Relaxed structures: NaLi2LaSb2

In NaLi2LaSb2, every Sb atom was replaced by P or Bi. Each began in the structure of NaLi2LaSb2, and the atoms and the lattice relaxed within its symmetry.

NaLi2LaSb2 (P-3m1), relaxed in PBEsol (VASP):
{"group": "P-3m1", "cell": {"a": 4.691, "c": 7.508}, "sites": [["La", "1b", 0, 0, 0.5], ["Li", "2d", "1/3", "2/3", 0.1582], ["Na", "1a", 0, 0, 0], ["Sb", "2d", "1/3", "2/3", 0.7472]]}

NaLi2LaSb2 (P-3m1), relaxed in rSCAN (VASP):
{"group": "P-3m1", "cell": {"a": 4.727, "c": 7.647}, "sites": [["La", "1b", 0, 0, 0.5], ["Li", "2d", "1/3", "2/3", 0.1549], ["Na", "1a", 0, 0, 0], ["Sb", "2d", "1/3", "2/3", 0.7501]]}

NaLi2LaP2 (P-3m1), relaxed in PBEsol (VASP):
{"group": "P-3m1", "cell": {"a": 4.29, "c": 7.02}, "sites": [["La", "1b", 0, 0, 0.5], ["Li", "2d", "1/3", "2/3", 0.1585], ["Na", "1a", 0, 0, 0], ["P", "2d", "1/3", "2/3", 0.7487]]}

NaLi2LaBi2 (P-3m1), relaxed in PBEsol (VASP):
{"group": "P-3m1", "cell": {"a": 4.783, "c": 7.618}, "sites": [["Bi", "2d", "1/3", "2/3", 0.7453], ["La", "1b", 0, 0, 0.5], ["Li", "2d", "1/3", "2/3", 0.159], ["Na", "1a", 0, 0, 0]]}

NaLi2LaBi2 (P-3m1), relaxed in rSCAN (VASP):
{"group": "P-3m1", "cell": {"a": 4.833, "c": 7.764}, "sites": [["Bi", "2d", "1/3", "2/3", 0.748], ["La", "1b", 0, 0, 0.5], ["Li", "2d", "1/3", "2/3", 0.1555], ["Na", "1a", 0, 0, 0]]}

NaLi2LaBi2 (P-3m1), held on the lattice of NaLi2LaSb2, relaxed in r2SCAN (VASP):
{"group": "P-3m1", "cell": {"a": 4.726, "c": 7.637}, "sites": [["Bi", "2d", "1/3", "2/3", 0.7513], ["La", "1b", 0, 0, 0.5], ["Li", "2d", "1/3", "2/3", 0.1518], ["Na", "1a", 0, 0, 0]]}

NaLi2LaBi2 (P-3m1), held on the lattice of NaLi2LaSb2, relaxed in PBEsol (VASP):
{"group": "P-3m1", "cell": {"a": 4.691, "c": 7.508}, "sites": [["Bi", "2d", "1/3", "2/3", 0.7482], ["La", "1b", 0, 0, 0.5], ["Li", "2d", "1/3", "2/3", 0.156], ["Na", "1a", 0, 0, 0]]}
